Relaxed surfaces of Rh7As (Fm-3m)

Miller indices refer to the conventional cell with roughly a = 7.6 Å. A slab's termination, or an adsorbate's site, needn't be the most stable one. Unless it was free, the lattice is the bulk crystal's, which may come from another functional.

A (100) slab (3 As and 21 Rh atoms), relaxed in r2SCAN with the first 8 atoms held:
24
Lattice="5.3892 0 0 0 5.3892 0 0 0 23.8668" pbc="T T F"
Rh 1.347 1.347 10.981
Rh 4.042 1.347 10.981
Rh 1.347 4.042 10.981
Rh 4.042 4.042 10.981
As 0 0 12.886
Rh 2.695 0 12.886
Rh 0 2.695 12.886
Rh 2.695 2.695 12.886
Rh 1.355 1.355 7.272
Rh 4.034 1.355 7.272
Rh 1.355 4.034 7.272
Rh 4.034 4.034 7.272
As 2.695 2.695 8.976
Rh 0 0 9.074
Rh 2.695 0 9.102
Rh 0 2.695 9.102
Rh 1.34 1.34 14.796
Rh 4.049 1.34 14.796
Rh 1.34 4.049 14.796
Rh 4.049 4.049 14.796
Rh 0 0 16.614
Rh 2.695 0 16.648
Rh 0 2.695 16.648
As 2.695 2.695 16.587

A (111) slab (3 As and 21 Rh atoms), relaxed in r2SCAN with the first 8 atoms held:
24
Lattice="5.3892 0 0 -2.6946 4.6671 0 0 0 25.3406" pbc="T T F"
Rh 0 1.556 11.57
As 2.695 1.556 11.57
Rh -1.347 3.889 11.57
Rh 1.347 3.889 11.57
Rh 1.347 0.778 13.77
Rh 4.042 0.778 13.77
Rh 0 3.111 13.77
Rh 2.695 3.111 13.77
Rh 1.348 0.778 7.215
Rh 4.041 0.778 7.215
Rh 2.695 3.111 7.215
As 0 3.111 7.27
Rh 0 0 9.382
Rh -1.344 2.335 9.371
Rh 1.344 2.335 9.371
Rh 0 4.664 9.371
Rh 2.695 0.002 15.948
Rh 1.349 2.333 15.948
Rh 4.04 2.333 15.948
As 0 0 16.005
Rh 0 1.546 18.089
Rh 2.695 1.556 18.108
Rh -1.356 3.894 18.089
Rh 1.356 3.894 18.089

A (331) slab (6 As and 42 Rh atoms), relaxed in r2SCAN with the first 16 atoms held:
48
Lattice="5.3892 0 0 2.6946 11.7454 0 0 0 23.9566" pbc="T T F"
Rh 2.695 4.945 10.667
As 5.389 4.945 10.667
Rh 4.042 10.818 10.667
Rh 6.736 10.818 10.667
Rh 2.695 1.236 11.541
Rh 5.389 1.236 11.541
Rh 4.042 7.109 11.541
Rh 6.736 7.109 11.541
Rh 1.347 3.4 12.415
Rh 4.042 3.4 12.415
As 2.695 9.273 12.415
Rh 5.389 9.273 12.415
Rh 2.695 5.564 13.29
Rh 5.389 5.564 13.29
Rh 4.042 11.436 13.29
Rh 6.736 11.436 13.29
Rh 5.389 8.038 7.25
Rh 1.369 2.135 7.359
Rh 4.02 2.135 7.359
As 2.695 8.074 7.391
Rh 2.695 4.267 8.109
Rh 5.389 4.293 8.136
Rh 4.053 10.168 8.083
Rh 6.725 10.168 8.083
As 2.695 0.467 8.743
Rh 5.389 0.556 8.906
Rh 4.034 6.438 8.874
Rh 6.744 6.438 8.874
Rh 1.347 2.765 9.838
Rh 4.042 2.765 9.838
Rh 2.695 8.628 9.821
Rh 5.389 8.629 9.811
As 2.695 1.85 14.138
Rh 5.389 1.871 14.147
Rh 4.04 7.746 14.123
Rh 6.738 7.746 14.123
Rh 1.336 4.112 15.11
Rh 4.053 4.112 15.11
Rh 2.695 9.914 15.086
Rh 5.389 9.936 15.067
As 5.389 6.225 15.804
Rh 1.342 0.312 15.86
Rh 4.047 0.312 15.86
Rh 2.695 6.235 15.858
Rh 2.695 2.427 16.567
Rh 5.389 2.417 16.635
Rh 4.058 8.299 16.647
Rh 6.721 8.299 16.647

A (211) slab (7 As and 49 Rh atoms), relaxed in r2SCAN with the first 24 atoms held:
56
Lattice="5.3892 0 0 0 13.2007 0 0 0 24.4521" pbc="T T F"
Rh 1.347 0 10.281
Rh 4.042 0 10.281
Rh 1.347 6.6 10.281
Rh 4.042 6.6 10.281
Rh 0 4.4 11.059
Rh 2.695 4.4 11.059
As 0 11.001 11.059
Rh 2.695 11.001 11.059
Rh 1.347 2.2 11.837
Rh 4.042 2.2 11.837
Rh 1.347 8.8 11.837
Rh 4.042 8.8 11.837
Rh 0 0 12.615
Rh 2.695 0 12.615
Rh 0 6.6 12.615
As 2.695 6.6 12.615
Rh 1.347 4.4 13.393
Rh 4.042 4.4 13.393
Rh 1.347 11.001 13.393
Rh 4.042 11.001 13.393
As 0 2.2 14.171
Rh 2.695 2.2 14.171
Rh 0 8.8 14.171
Rh 2.695 8.8 14.171
Rh 1.299 8.702 7.32
Rh 4.09 8.702 7.32
Rh 1.36 2.127 7.353
Rh 4.03 2.127 7.353
Rh 2.695 6.609 8.011
Rh 0 13.17 8.017
Rh 2.695 13.172 8.02
As 0 6.581 8.074
Rh 1.34 4.428 8.7
Rh 4.049 4.428 8.7
Rh 1.353 11.012 8.688
Rh 4.036 11.012 8.688
Rh 0 2.208 9.53
As 2.695 2.303 9.498
Rh 2.695 8.837 9.531
Rh 0 8.864 9.561
Rh 1.358 6.558 14.923
Rh 4.031 6.558 14.923
Rh 1.336 13.183 14.903
Rh 4.054 13.183 14.903
Rh 0 10.955 15.741
Rh 2.695 4.314 15.764
Rh 0 4.384 15.784
As 2.695 10.888 15.851
Rh 1.33 2.16 16.421
Rh 4.059 2.16 16.421
Rh 1.343 8.769 16.468
Rh 4.046 8.769 16.468
Rh 0 0.031 17.135
As 0 6.647 17.061
Rh 2.695 13.097 17.09
Rh 2.695 6.583 17.187

A (221) slab (9 As and 63 Rh atoms), relaxed in r2SCAN with the first 32 atoms held:
72
Lattice="5.3892 0 0 0 16.1675 0 0 0 25.137" pbc="T T F"
Rh 0 6.287 10.346
Rh 2.695 6.287 10.346
As 0 14.371 10.346
Rh 2.695 14.371 10.346
Rh 1.347 0.449 10.981
Rh 4.042 0.449 10.981
Rh 1.347 8.533 10.981
Rh 4.042 8.533 10.981
Rh 0 2.695 11.616
As 2.695 2.695 11.616
Rh 0 10.778 11.616
Rh 2.695 10.778 11.616
Rh 1.347 4.94 12.251
Rh 4.042 4.94 12.251
Rh 1.347 13.024 12.251
Rh 4.042 13.024 12.251
As 0 7.186 12.886
Rh 2.695 7.186 12.886
Rh 0 15.269 12.886
Rh 2.695 15.269 12.886
Rh 1.347 1.347 13.521
Rh 4.042 1.347 13.521
Rh 1.347 9.431 13.521
Rh 4.042 9.431 13.521
Rh 0 3.593 14.156
Rh 2.695 3.593 14.156
Rh 0 11.677 14.156
As 2.695 11.677 14.156
Rh 1.347 5.838 14.791
Rh 4.042 5.838 14.791
Rh 1.347 13.922 14.791
Rh 4.042 13.922 14.791
Rh 1.341 3.196 7.288
Rh 4.048 3.196 7.288
Rh 1.374 11.221 7.362
Rh 4.015 11.221 7.362
As 0 5.312 7.899
Rh 2.695 5.356 7.864
Rh 2.695 13.438 7.882
Rh 0 13.451 7.924
Rh 1.342 7.565 8.449
Rh 4.047 7.565 8.449
Rh 1.345 15.664 8.494
Rh 4.044 15.664 8.494
As 2.695 9.608 8.854
Rh 0 1.745 9.036
Rh 2.695 1.753 9.025
Rh 0 9.842 9.084
Rh 1.345 4.013 9.741
Rh 4.044 4.013 9.741
Rh 1.355 12.112 9.758
Rh 4.035 12.112 9.758
Rh 2.695 0.016 15.403
As 0 0.057 15.417
Rh 0 8.091 15.392
Rh 2.695 8.109 15.413
Rh 1.36 2.316 16.112
Rh 4.029 2.316 16.112
Rh 1.344 10.353 16.094
Rh 4.045 10.353 16.094
As 2.695 4.534 16.595
Rh 0 12.608 16.646
Rh 2.695 12.587 16.642
Rh 0 4.537 16.659
Rh 1.362 6.736 17.282
Rh 4.028 6.736 17.282
Rh 1.342 14.814 17.253
Rh 4.047 14.814 17.253
As 0 8.85 17.749
Rh 0 0.827 17.785
Rh 2.695 0.806 17.827
Rh 2.695 8.961 17.894

A (221) slab (9 As and 63 Rh atoms), relaxed in r2SCAN with the first 28 atoms held:
72
Lattice="5.3892 0 0 0 16.1675 0 0 0 25.7721" pbc="T T F"
Rh 1.347 0.449 10.981
Rh 4.042 0.449 10.981
Rh 1.347 8.533 10.981
Rh 4.042 8.533 10.981
Rh 0 2.695 11.616
As 2.695 2.695 11.616
Rh 0 10.778 11.616
Rh 2.695 10.778 11.616
Rh 1.347 4.94 12.251
Rh 4.042 4.94 12.251
Rh 1.347 13.024 12.251
Rh 4.042 13.024 12.251
As 0 7.186 12.886
Rh 2.695 7.186 12.886
Rh 0 15.269 12.886
Rh 2.695 15.269 12.886
Rh 1.347 1.347 13.521
Rh 4.042 1.347 13.521
Rh 1.347 9.431 13.521
Rh 4.042 9.431 13.521
Rh 0 3.593 14.156
Rh 2.695 3.593 14.156
Rh 0 11.677 14.156
As 2.695 11.677 14.156
Rh 1.347 5.838 14.791
Rh 4.042 5.838 14.791
Rh 1.347 13.922 14.791
Rh 4.042 13.922 14.791
Rh 1.33 3.23 7.296
Rh 4.059 3.23 7.296
As 0 5.408 7.917
Rh 2.695 5.38 7.88
Rh 2.695 13.543 7.94
Rh 0 13.533 7.993
Rh 1.35 7.597 8.479
Rh 4.039 7.597 8.479
Rh 1.348 15.715 8.493
Rh 4.041 15.715 8.493
Rh 2.695 1.769 9.021
Rh 0 1.751 9.052
Rh 0 9.842 9.107
As 2.695 9.772 9.153
Rh 1.347 4.024 9.739
Rh 4.043 4.024 9.739
Rh 1.363 12.047 9.665
Rh 4.026 12.047 9.665
Rh 0 6.271 10.345
As 0 14.338 10.348
Rh 2.695 6.292 10.378
Rh 2.695 14.361 10.358
Rh 2.695 0.001 15.391
As 0 0.055 15.406
Rh 0 8.105 15.396
Rh 2.695 8.098 15.407
Rh 1.357 2.269 16.024
Rh 4.032 2.269 16.024
Rh 1.344 10.373 16.098
Rh 4.045 10.373 16.098
Rh 2.695 12.594 16.641
Rh 0 4.538 16.701
Rh 0 12.619 16.659
As 2.695 4.64 16.894
Rh 1.339 14.868 17.243
Rh 4.05 14.868 17.243
Rh 1.359 6.755 17.287
Rh 4.031 6.755 17.287
Rh 0 0.903 17.842
As 0 8.913 17.751
Rh 2.695 0.907 17.878
Rh 2.695 8.965 17.893
Rh 1.366 3.122 18.437
Rh 4.023 3.122 18.437

A (311) slab (5 As and 35 Rh atoms), relaxed in r2SCAN with the first 16 atoms held:
40
Lattice="5.3892 0 0 -2.6946 8.9369 0 0 0 24.6807" pbc="T T F"
Rh 1.347 2.844 10.617
Rh 4.042 2.844 10.617
Rh 0 7.312 10.617
As 2.695 7.312 10.617
Rh 0 0.812 11.766
Rh 2.695 0.812 11.766
Rh -1.347 5.281 11.766
Rh 1.347 5.281 11.766
As 0 3.25 12.915
Rh 2.695 3.25 12.915
Rh -1.347 7.718 12.915
Rh 1.347 7.718 12.915
Rh 1.347 1.219 14.064
Rh 4.042 1.219 14.064
Rh 0 5.687 14.064
Rh 2.695 5.687 14.064
Rh 2.695 0.084 7.321
Rh 1.37 4.416 7.302
Rh 4.02 4.416 7.302
Rh 2.695 8.883 7.326
Rh 0 2.439 8.317
As 2.695 2.469 8.27
Rh -1.344 6.922 8.295
Rh 1.344 6.922 8.295
Rh 1.337 0.407 9.507
Rh 4.052 0.407 9.507
Rh 0 4.914 9.475
Rh 2.695 4.943 9.502
Rh 1.334 3.637 15.189
Rh 4.055 3.637 15.189
As 0 8.108 15.172
Rh 2.695 8.097 15.18
Rh 0 1.612 16.369
Rh 2.695 1.707 16.434
Rh -1.349 6.093 16.379
Rh 1.349 6.093 16.379
As 2.695 4.118 17.282
Rh -1.325 8.558 17.3
Rh 1.325 8.558 17.3
Rh 0 4.058 17.408

A (531) slab (8 As and 56 Rh atoms), relaxed in r2SCAN with the first 24 atoms held:
64
Lattice="9.3343 0 0 -1.5557 9.2037 0 0 0 24.0019" pbc="T T F"
Rh 0.778 2.498 10.391
Rh 5.445 2.498 10.391
Rh 0 7.1 10.391
Rh 4.667 7.1 10.391
As 3.111 3.681 11.035
Rh 7.779 3.681 11.035
Rh 2.334 8.283 11.035
Rh 7.001 8.283 11.035
Rh 1.556 0.263 11.679
Rh 6.223 0.263 11.679
Rh 0.778 4.865 11.679
Rh 5.445 4.865 11.679
Rh 3.889 1.446 12.323
Rh 8.556 1.446 12.323
Rh 3.111 6.048 12.323
As 7.779 6.048 12.323
Rh 1.556 2.63 12.967
Rh 6.223 2.63 12.967
Rh 0.778 7.232 12.967
Rh 5.445 7.232 12.967
Rh 3.889 3.813 13.611
Rh 8.556 3.813 13.611
As 3.111 8.415 13.611
Rh 7.779 8.415 13.611
Rh 1.563 5.921 7.346
Rh 2.346 1.155 7.366
As 6.2 5.848 7.426
Rh 7.066 1.214 7.678
Rh 3.922 6.81 7.813
Rh 4.691 2.329 7.917
Rh 0.049 2.388 7.9
Rh -0.84 6.932 7.877
Rh 7.003 3.667 8.386
As 1.38 8.163 8.372
Rh 2.353 3.585 8.455
Rh 6.17 8.095 8.465
Rh 3.587 9.129 8.868
Rh 0.686 0.138 9.081
Rh 0.015 4.735 9.081
Rh 4.662 4.699 9.111
Rh 3.1 1.388 9.813
Rh 2.358 5.878 9.796
Rh 7.019 5.905 9.826
As 7.766 1.334 9.947
Rh 2.399 0.381 14.234
Rh 6.978 0.406 14.21
Rh 6.245 5.02 14.205
Rh 1.562 4.997 14.257
Rh -0.765 6.194 14.924
Rh 3.928 6.172 14.9
As 0.077 1.755 15.04
Rh 4.693 1.734 15.082
Rh 7.029 2.782 15.534
Rh 6.236 7.397 15.537
Rh 2.259 2.714 15.568
Rh 1.578 7.307 15.554
Rh 3.897 8.556 16.031
As 4.702 4.044 16.1
Rh -0.734 8.536 16.083
Rh -0.008 4.006 16.154
Rh 7.921 0.56 16.559
Rh 3.156 0.419 16.656
Rh 2.473 5.038 16.7
Rh 6.928 5.114 16.674
